Relaxed structures: R-3c AlF3(11-20) on Fd-3m Ge(110)

2 cells of AlF3(11-20) on 3 of Ge(110), with [2-201] along [1-1-2]; the film is strained by +2.2% and −3.8% in the plane and +1.6% along its normal. The learned potential PET-MAD placed the film on the substrate, for up to three pairs of terminations. DFT then relaxed up to 6 Å on each side of the interface, with the rest of the substrate held and the rest of the film rigid, and the same atoms of each slab alone.

The interface (32 Al, 96 F, 66 Ge and 6 H atoms), relaxed in r2SCAN+rVV10:
200
Lattice="4.0008 5.658 0 -8.0016 5.658 0 0 0 56" pbc="T T F"
H 0.011 1.942 6.688
H -6 5.136 6.684
H -1.999 5.136 6.684
H 2.002 5.136 6.684
H -3.99 7.6 6.688
H 0.011 7.6 6.688
Ge -3.997 2.852 7.93
Ge 0.004 2.852 7.93
Ge -1.997 4.229 7.929
Ge 2.004 4.229 7.929
Ge -3.997 8.509 7.93
Ge -1.997 9.887 7.929
Ge 0.004 1.418 9.901
Ge -5.998 5.659 9.901
Ge -1.997 5.659 9.901
Ge 2.004 5.659 9.901
Ge -3.997 7.076 9.901
Ge 0.004 7.076 9.901
Ge -3.999 2.829 11.903
Ge 0.002 2.829 11.903
Ge -5.999 4.246 11.903
Ge -1.998 4.246 11.903
Ge 2.003 4.246 11.903
Ge -3.999 8.487 11.903
Ge 0 1.415 13.904
Ge -6.001 5.658 13.904
Ge -2 5.658 13.904
Ge 2 5.658 13.904
Ge -4.001 7.072 13.904
Ge 0 7.072 13.904
Ge -4.001 2.829 15.904
Ge 0 2.829 15.904
Ge -6.001 4.244 15.904
Ge -2 4.244 15.904
Ge 2 4.244 15.904
Ge -4.001 8.487 15.904
Ge 0 1.415 17.905
Ge -6.001 5.658 17.905
Ge -2 5.658 17.905
Ge 2 5.658 17.905
Ge -4.001 7.072 17.905
Ge 0 7.072 17.905
Ge -4.001 2.829 19.905
Ge 0 2.829 19.905
Ge -6.001 4.244 19.905
Ge -2 4.244 19.905
Ge 2 4.244 19.905
Ge -4.001 8.487 19.905
Ge 0 1.415 21.906
Ge -6.001 5.658 21.906
Ge -2 5.658 21.906
Ge 2 5.658 21.906
Ge -4.001 7.072 21.906
Ge 0 7.072 21.906
Ge -3.982 2.818 23.947
Ge 0 2.82 23.883
Ge -1.982 4.247 23.879
Ge 1.99 4.246 23.925
Ge -4.018 8.462 23.942
Ge -2 9.865 23.876
Ge -6.033 5.666 25.825
Ge -1.94 5.737 25.826
Ge -0.011 1.432 25.87
Ge 2.001 5.686 25.938
Ge -4.005 7.022 25.947
Ge 0.047 7.158 26.036
Ge -1.898 3.973 27.438
Ge 1.95 3.833 27.529
Ge -2.052 9.622 27.554
Ge -0.041 2.506 28.083
Ge -4.004 8.254 28.08
Ge -3.966 2.862 28.167
F -1.177 5.766 29.092
F -6.295 5.017 29.3
F 2.007 4.075 29.791
F 1.986 6.933 29.897
F -1.984 3.893 30.329
F -6.113 7.165 30.293
Al -3.007 2.434 30.641
Al -5.008 8.53 30.606
Al -1.05 5.354 30.725
Al -6.934 5.677 30.755
F -3.865 9.855 31.035
F -0.186 6.841 31.175
F -4.065 3.665 31.578
F 0.033 4.345 31.65
F -3.993 7.337 31.567
F -0.039 0.993 31.677
F -2.162 5.776 32.01
F -5.915 5.245 32.091
F -2.125 2.32 32.243
F 2.114 3.075 32.184
F 1.984 5.511 32.692
F -2.042 8.335 32.663
Al -1.04 1.267 33.149
Al -4.978 4.049 33.079
Al 1.017 4.087 33.138
Al -3.057 6.929 33.07
F -4.01 5.486 33.541
F 0.006 2.666 33.562
F 0.001 0.145 34.092
F -4.006 2.958 34.101
F -0.024 5.187 34.094
F -4.034 8.015 34.094
F -6.009 4.404 34.533
F -2.018 6.581 34.517
F -1.986 1.541 34.638
F 1.978 3.799 34.615
F -2.02 4.082 35.097
F -6.02 6.913 35.098
Al -3.015 2.666 35.561
Al -7.016 5.495 35.561
Al -1.014 5.494 35.561
Al -5.015 8.323 35.561
F -0.013 6.907 36.025
F -4.014 9.736 36.025
F -0.025 0.96 36.535
F -4.026 3.789 36.535
F -0.004 4.376 36.533
F -4.005 7.205 36.533
F -2.021 2.371 37.023
F 1.993 2.959 37.02
F -6.022 5.2 37.023
F -2.008 5.788 37.02
F 1.989 5.494 37.527
F -2.012 8.323 37.527
Al -1.014 1.25 37.996
Al -5.015 4.079 37.996
Al 0.986 4.081 37.996
Al -3.015 6.91 37.996
F -0.013 2.663 38.46
F -4.014 5.492 38.46
F -0.005 0.133 38.968
F -4.005 2.962 38.968
F -0.025 5.203 38.97
F -4.026 8.032 38.97
F -2.008 1.544 39.455
F 1.98 3.786 39.457
F -6.008 4.373 39.455
F -2.021 6.615 39.457
F -2.012 4.08 39.962
F -6.013 6.909 39.962
Al -3.015 2.666 40.431
Al -7.016 5.495 40.431
Al -1.014 5.494 40.431
Al -5.015 8.323 40.431
F -0.013 6.907 40.895
F -4.014 9.736 40.895
F -0.025 0.96 41.404
F -4.026 3.789 41.404
F -0.004 4.376 41.403
F -4.005 7.205 41.403
F -2.021 2.371 41.892
F 1.993 2.959 41.89
F -6.022 5.2 41.892
F -2.008 5.788 41.89
F 1.989 5.494 42.397
F -2.012 8.323 42.397
Al -1.014 1.25 42.866
Al -5.015 4.079 42.866
Al 0.986 4.081 42.866
Al -3.015 6.91 42.866
F -0.013 2.663 43.33
F -4.014 5.492 43.33
F 0.017 0.132 43.828
F -3.984 2.961 43.828
F -0.025 5.195 43.859
F -4.026 8.024 43.859
F -1.986 1.539 44.345
F 1.956 3.784 44.345
F -5.987 4.368 44.345
F -2.045 6.613 44.345
F -2.001 4.084 44.863
F -6.002 6.913 44.863
Al -2.994 2.655 45.305
Al -6.994 5.484 45.305
Al -1.03 5.52 45.322
Al -5.031 8.349 45.322
F -0.028 6.929 45.748
F -4.029 9.758 45.748
F 0.014 0.971 46.234
F -3.987 3.8 46.234
F -0.063 4.408 46.322
F -4.064 7.237 46.322
F -2.067 2.342 46.834
F -6.068 5.171 46.834
F 2.037 3.015 46.854
F -1.964 5.844 46.854
F 1.94 5.535 47.133
F -2.06 8.364 47.133
Al -0.959 1.208 47.68
Al -4.959 4.037 47.68
Al 0.957 4.12 47.733
Al -3.043 6.949 47.733
F -0.049 2.681 48.147
F -4.05 5.51 48.147
F -0.428 0.342 48.984
F -4.429 3.171 48.984
F 0.807 4.776 49.233
F -3.194 7.605 49.233

The strained slab of R-3c AlF3(11-20) alone (32 Al and 96 F atoms), relaxed in r2SCAN+rVV10:
128
Lattice="4.0008 5.658 0 -8.0016 5.658 0 0 0 33.6" pbc="T T F"
F -1.448 6.346 6.931
F 1.496 7.423 6.941
F -2.672 10.341 6.851
F 2.417 3.587 7.012
F -1.983 4.056 7.845
F -5.988 6.896 7.846
Al -2.938 2.598 8.291
Al -6.975 5.452 8.271
Al -1.032 5.516 8.289
Al -5.065 8.368 8.305
F 0.014 6.885 8.874
F -3.991 9.719 8.875
F -0.059 0.911 9.141
F -4.059 3.72 9.123
F 0.068 4.394 9.147
F -3.939 7.239 9.132
F -1.962 2.358 9.734
F -5.96 5.169 9.684
F -2.032 5.779 9.714
F 1.971 2.932 9.756
F 2.008 5.477 10.247
F -1.996 8.309 10.243
Al -0.982 1.221 10.679
Al -4.982 4.05 10.66
Al 0.986 4.081 10.681
Al -3.017 6.913 10.665
F 0 2.652 11.137
F -4.004 5.483 11.109
F 0.035 0.121 11.642
F -3.968 2.958 11.642
F -0.029 5.184 11.642
F -4.029 8.012 11.64
F -5.978 4.373 12.134
F -2.023 6.59 12.141
F -1.977 1.532 12.152
F 1.981 3.774 12.155
F -1.998 4.066 12.655
F -5.996 6.895 12.655
Al -2.998 2.654 13.118
Al -6.999 5.483 13.118
Al -0.997 5.481 13.119
Al -4.998 8.31 13.119
F 0.004 6.894 13.583
F -3.997 9.723 13.583
F -0.008 0.947 14.092
F -4.009 3.776 14.092
F 0.013 4.363 14.091
F -3.988 7.192 14.091
F -2.004 2.358 14.58
F 2.01 2.946 14.577
F -6.005 5.188 14.58
F -1.991 5.775 14.577
F 2.006 5.481 15.085
F -1.995 8.31 15.085
Al -0.997 1.238 15.554
Al -4.998 4.067 15.554
Al 1.003 4.068 15.553
Al -2.998 6.897 15.553
F 0.004 2.65 16.018
F -3.997 5.479 16.018
F 0.013 0.12 16.526
F -3.988 2.949 16.526
F -0.008 5.19 16.527
F -4.008 8.019 16.527
F -1.991 1.532 17.012
F 1.997 3.773 17.015
F -5.991 4.36 17.012
F -2.004 6.602 17.015
F -1.995 4.067 17.519
F -5.996 6.896 17.519
Al -2.998 2.654 17.988
Al -6.999 5.483 17.988
Al -0.997 5.481 17.989
Al -4.998 8.31 17.989
F 0.004 6.894 18.453
F -3.997 9.723 18.453
F -0.008 0.947 18.962
F -4.009 3.776 18.962
F 0.013 4.363 18.96
F -3.988 7.192 18.96
F -2.004 2.358 19.45
F 2.01 2.946 19.447
F -6.005 5.188 19.45
F -1.991 5.775 19.447
F 2.006 5.481 19.954
F -1.995 8.31 19.954
Al -0.997 1.238 20.424
Al -4.998 4.067 20.424
Al 1.003 4.068 20.423
Al -2.998 6.897 20.423
F 0.004 2.65 20.888
F -3.997 5.479 20.888
F 0.034 0.119 21.386
F -3.967 2.948 21.386
F -0.008 5.182 21.417
F -4.009 8.011 21.417
F -1.969 1.526 21.903
F 1.973 3.771 21.903
F -5.97 4.356 21.903
F -2.028 6.6 21.903
F -1.984 4.072 22.42
F -5.985 6.9 22.42
Al -2.977 2.642 22.863
Al -6.977 5.471 22.863
Al -1.013 5.507 22.879
Al -5.014 8.336 22.879
F -0.011 6.917 23.305
F -4.012 9.746 23.305
F 0.031 0.958 23.792
F -3.97 3.787 23.792
F -0.046 4.395 23.879
F -4.047 7.224 23.879
F -2.05 2.33 24.392
F 2.054 3.002 24.411
F -6.051 5.159 24.392
F -1.947 5.831 24.411
F 1.957 5.522 24.69
F -2.043 8.351 24.69
Al -0.942 1.195 25.238
Al -4.942 4.024 25.238
Al 0.974 4.107 25.291
Al -3.026 6.936 25.291
F -0.032 2.669 25.704
F -4.033 5.498 25.704
F -0.411 0.33 26.542
F -4.412 3.159 26.542
F 0.824 4.763 26.79
F -3.176 7.592 26.79
